Relaxed surfaces of Ac2O3 (C2/m)

Miller indices refer to the conventional cell with roughly a = 14.8 Å, b = 3.9 Å, c = 10.7 Å, beta = 119.7°. A slab's termination, or an adsorbate's site, needn't be the most stable one. Unless it was free, the lattice is the bulk crystal's, which may come from another functional.

A (11-2) slab (48 Ac and 72 O atoms), relaxed in PBEsol:
120
Lattice="11.2185 0 0 0.6537 15.1599 0 0 0 28.4575" pbc="T T F"
O 3.076 9.016 8.43
O 2.777 1.203 8.485
O 6.652 2.97 8.49
O 10.386 7.768 8.667
O 5.928 12.848 8.718
O 10.015 0.243 8.751
Ac 4.286 2.953 8.826
Ac 4.349 10.98 8.839
O 6.413 6.466 9.093
Ac 0.834 9.392 9.244
Ac 7.754 0.962 9.297
Ac 0.556 1.817 9.262
O 1.975 4.048 9.449
Ac 8.078 8.199 9.37
O 2.151 11.778 9.503
Ac 4.157 7.239 9.559
Ac 4.268 14.502 9.723
Ac 11.08 5.722 9.754
O 5.726 9.265 9.804
Ac 11.22 13.333 9.801
O 9.704 3.496 9.879
O 9.846 11.091 9.85
O 5.24 1.056 9.999
Ac 7.324 4.541 10.145
Ac 7.533 12.016 10.261
O 1.667 7.265 10.404
O 8.844 13.929 10.47
O 1.857 14.776 10.515
O 8.894 6.36 10.595
O 4.822 4.066 11.079
O 4.888 11.796 11.236
O 7.867 1.491 11.638
O 0.743 2.385 11.605
O 1.011 9.945 11.59
O 8.183 8.989 11.663
Ac 2.261 4.231 11.868
O 4.32 7.344 11.945
Ac 2.441 11.837 12.002
O 4.461 14.807 12.144
Ac 5.408 1.691 12.417
Ac 9.724 2.979 12.378
O 11.162 5.257 12.432
Ac 5.745 9.391 12.416
Ac 10.018 10.498 12.397
O 11.257 12.832 12.455
O 7.763 12.164 12.742
O 7.559 4.688 12.837
Ac 1.964 8.042 12.818
Ac 1.555 0.494 12.868
Ac 8.892 6.883 12.935
Ac 9.162 14.474 12.867
O 3.162 2.444 13.144
O 3.448 10.014 13.169
Ac 5.255 5.554 13.317
Ac 5.449 13.09 13.448
O 10.349 0.775 13.654
O 6.627 7.435 13.699
O 10.771 8.305 13.672
O 6.931 14.925 13.698
O 2.747 5.564 14.144
O 2.844 12.965 14.313
O 5.807 2.594 14.803
O 9.879 3.605 14.759
O 6.039 10.225 14.786
O 10.183 11.094 14.759
Ac 11.361 5.44 15.009
Ac 11.555 12.975 15.141
O 1.776 0.926 15.313
O 2.144 8.515 15.288
Ac 7.918 11.646 15.523
Ac 3.383 2.875 15.589
Ac 7.648 4.055 15.59
Ac 3.627 10.487 15.64
O 9.251 13.842 15.62
O 9.047 6.365 15.716
Ac 10.748 1.678 16.041
O 5.553 5.698 16.002
Ac 11.065 9.138 16.042
O 5.648 13.272 16.025
Ac 6.432 0.39 16.08
Ac 6.792 8.031 16.061
O 1.131 3.723 16.314
Ac 3.151 6.692 16.455
O 1.272 11.185 16.513
Ac 3.331 14.298 16.589
O 8.289 1.879 16.82
O 8.627 9.54 16.794
O 4.195 0.984 16.852
O 4.581 8.585 16.868
O 0.703 6.734 17.221
O 0.769 14.463 17.378
O 3.735 3.753 17.942
O 7.916 12.169 17.862
O 7.966 4.6 17.988
O 3.925 11.264 18.053
Ac 9.277 6.513 18.196
Ac 9.486 13.988 18.312
O 10.917 2.313 18.459
O 6.964 7.439 18.607
O 7.106 15.034 18.579
Ac 1.323 4.027 18.735
Ac 5.59 5.196 18.656
O 11.084 9.264 18.653
Ac 5.73 12.807 18.703
Ac 1.434 11.29 18.898
O 3.441 6.751 18.955
O 3.617 14.482 19.009
Ac 8.732 10.331 19.088
Ac 4.381 1.552 19.195
Ac 8.402 2.408 19.161
Ac 4.758 9.137 19.214
O 10.397 12.063 19.364
Ac 0.652 0.416 19.632
Ac 1.243 7.549 19.618
O 6.142 3.127 19.706
O 10.882 5.681 19.74
O 6.424 10.762 19.79
O 9.504 0.399 19.967
O 2.16 2.166 19.973
O 2.515 9.513 20.028

A (11-2) slab (24 Ac and 36 O atoms), relaxed in PBEsol with the first 25 atoms held:
60
Lattice="7.587 0 0 -0.4833 11.2081 0 0 0 27.9482" pbc="T T F"
O 5.795 7.78 11.685
Ac 3.221 2.004 11.888
O 0.091 3.894 12.145
Ac 4.232 9.572 12.387
Ac 5.616 5.344 12.453
O 1.904 10.843 12.488
Ac 7.011 1.584 12.84
O 2.652 7.293 12.805
Ac 0.324 8.564 12.906
O 4.949 3.034 13.148
Ac 1.819 4.924 13.406
O 6.348 10.356 13.608
O -0.094 6.311 13.719
O 2.004 2.394 14.229
O 3.619 9.685 14.738
O 4.763 5.64 14.85
Ac 1.705 11.072 15.052
O 6.646 1.754 15.31
Ac 4.584 3.204 15.618
Ac 3.201 7.432 15.552
O 0.873 8.703 15.652
O 1.62 5.153 15.97
Ac 5.496 10.652 16.004
Ac 6.879 6.424 16.07
O 3.917 0.894 16.312
O 6.187 2.707 8.466
O 4.416 6.49 8.519
O 6.867 9.976 8.725
Ac 4.345 4.104 8.811
O 0.938 6.038 9.059
Ac 5.701 0.43 9.259
Ac 6.533 7.529 9.284
O 3.39 1.772 9.493
Ac 0.396 3.743 9.687
Ac 1.322 10.725 9.729
O 3.585 9.622 9.946
O 6.043 4.991 10.146
Ac 2.761 7.114 10.109
O 0.309 1.276 10.563
O 0.849 8.544 10.635
O 3.102 4.549 11.168
O 5.18 0.637 11.642
Ac 0.799 2.806 16.437
O 6.442 4.183 16.922
O 5.267 8.241 16.924
O 0.914 0.355 17.501
O 2.534 7.551 17.888
O 3.699 3.472 18.047
Ac 0.664 8.926 18.127
Ac 2.079 5.244 18.648
O 5.298 10.759 18.647
Ac 3.723 1.018 18.734
O -0.127 6.574 18.688
O 0.604 3.092 19.074
Ac 4.331 8.388 19.122
Ac 5.806 4.417 19.194
O 2.396 9.977 19.393
Ac 7.455 0.952 19.627
O 4.085 6.048 19.733
O 5.523 2.101 19.955

A (40-3) slab (24 Ac and 36 O atoms), relaxed in PBEsol with the first 26 atoms held:
60
Lattice="3.957 0 0 1.9785 21.8584 0 0 0 27.8985" pbc="T T F"
O 1.978 15.349 11.655
O 3.957 11.649 11.929
Ac 1.978 21.063 12.148
Ac 3.957 6.609 12.317
Ac 3.957 14.098 12.313
O 3.957 19.292 12.394
Ac 1.978 2.628 12.474
Ac 1.978 10.116 12.47
Ac 1.978 17.521 12.64
O 1.978 5.077 12.859
O 3.957 1.376 13.133
O 3.957 8.904 13.407
O 3.957 16.312 13.776
O 1.978 13.275 14.122
O 1.978 20.683 14.491
O 3.957 6.352 14.766
O 1.978 2.652 15.04
Ac 3.957 12.066 15.259
Ac 1.978 5.101 15.424
Ac 3.957 19.471 15.428
O 1.978 10.295 15.505
Ac 3.957 1.119 15.581
Ac 1.978 15.489 15.585
Ac 3.957 8.524 15.751
O 1.978 17.938 15.97
O 3.957 14.238 16.244
O 3.957 9.391 8.286
O 3.957 16.932 8.447
O 1.978 2.474 8.503
Ac 1.978 8.262 8.964
Ac 3.957 1.241 9.249
Ac 1.978 15.73 9.203
O 3.957 6.13 9.298
O 1.978 20.657 9.271
Ac 3.957 11.579 9.442
Ac 3.957 19.109 9.431
Ac 1.978 4.58 9.522
O 3.957 14.003 9.737
O 1.978 10.488 10.049
O 1.978 17.915 10.358
O 3.957 3.368 10.673
O 1.978 0.527 11.035
O 1.978 7.853 11.336
O 3.957 21.734 16.563
O 1.978 7.201 16.863
O 3.957 4.361 17.226
O 3.957 11.672 17.541
O 3.957 19.099 17.85
O 1.978 15.584 18.162
Ac 1.978 3.148 18.376
Ac 1.978 10.478 18.468
Ac 1.978 18.008 18.457
O 3.957 1.599 18.601
Ac 3.957 6.488 18.649
O 3.957 8.93 18.628
Ac 3.957 13.858 18.696
Ac 3.957 21.326 18.935
O 1.978 5.255 19.395
O 1.978 12.655 19.451
O 1.978 20.196 19.612

A (100) slab (12 Ac and 18 O atoms), relaxed in PBEsol:
30
Lattice="3.957 0 0 0 10.6514 0 0 0 27.3312" pbc="T T F"
O 0 6.557 8.019
O 1.978 2.97 8.594
O 0 9.908 8.568
Ac 1.978 7.738 8.667
Ac 1.978 0.678 9.01
Ac 0 4.422 9.067
O 1.978 5.642 9.996
O 0 1.533 10.615
O 1.978 8.568 10.964
Ac 1.978 2.727 11.877
Ac 0 9.835 12.067
O 0 4.382 12.251
Ac 1.978 6.378 12.298
O 1.978 0.527 12.732
O 0 7.528 13.087
O 1.978 3.005 14.244
O 0 10.006 14.599
Ac 0 4.155 15.033
O 1.978 6.151 15.08
Ac 1.978 0.698 15.264
Ac 0 7.806 15.454
O 0 1.965 16.367
O 1.978 9 16.717
O 0 4.891 17.335
Ac 1.978 6.111 18.265
Ac 0 9.855 18.321
Ac 0 2.795 18.664
O 0 7.563 18.737
O 1.978 0.625 18.763
O 1.978 3.976 19.312

A (111) slab (24 Ac and 36 O atoms), relaxed in PBEsol with the first 26 atoms held:
60
Lattice="7.587 0 0 -3.5789 10.6323 0 0 0 29.1196" pbc="T T F"
O 4.768 7.023 12.175
Ac 0.125 8.635 12.186
Ac 2.652 5.58 12.325
O -0.643 3.44 12.501
Ac 5.067 1.874 12.794
O 2.487 0.269 12.892
Ac 3.916 9.296 12.99
O 2.039 7.73 13.283
Ac -1.256 5.589 13.458
Ac 1.271 2.535 13.598
O 4.215 4.147 13.609
O 7.129 0.946 13.95
O 1.072 4.927 14.548
O -0.708 8.104 14.571
O 4.4 1.454 15.169
O 3.736 8.885 15.511
Ac -0.907 10.497 15.522
Ac 1.62 7.442 15.661
O -1.675 5.301 15.837
Ac 4.035 3.735 16.13
O 1.455 2.13 16.228
Ac 6.463 0.525 16.325
O 1.007 9.592 16.619
Ac -2.288 7.451 16.794
Ac 0.239 4.396 16.934
O 3.183 6.008 16.945
O 1.394 4.624 8.373
O 3.068 8.352 8.558
Ac 1.218 6.954 8.893
O 5.596 5.094 9.024
Ac 3.559 3.884 9.052
O 0.366 1.503 9.302
Ac 2.604 10.525 9.527
Ac 5.005 7.399 9.726
O -0.024 9.073 9.711
O 4.677 1.894 10.04
Ac -0.173 3.743 9.968
O 3.102 5.996 10.04
Ac 2.318 0.675 10.33
O -2.959 9.649 10.692
O 2.155 3.176 11.203
O 0.337 6.303 11.175
O 1.923 10.228 11.847
O 6.028 2.804 17.272
O 0.027 6.728 17.945
O -1.791 9.855 17.917
O 3.323 3.382 18.427
Ac 1.625 1.724 18.79
O 6.853 0.505 19.079
O 4.849 7.035 19.079
Ac 0.537 9.289 19.152
O 0.388 3.959 19.408
Ac 2.946 5.633 19.394
Ac 5.347 2.507 19.593
O 3.577 0.896 19.818
O 2.355 7.937 20.096
Ac 4.392 9.148 20.068
Ac -0.854 6.078 20.227
O 4.883 4.679 20.561
O -1.03 8.408 20.746
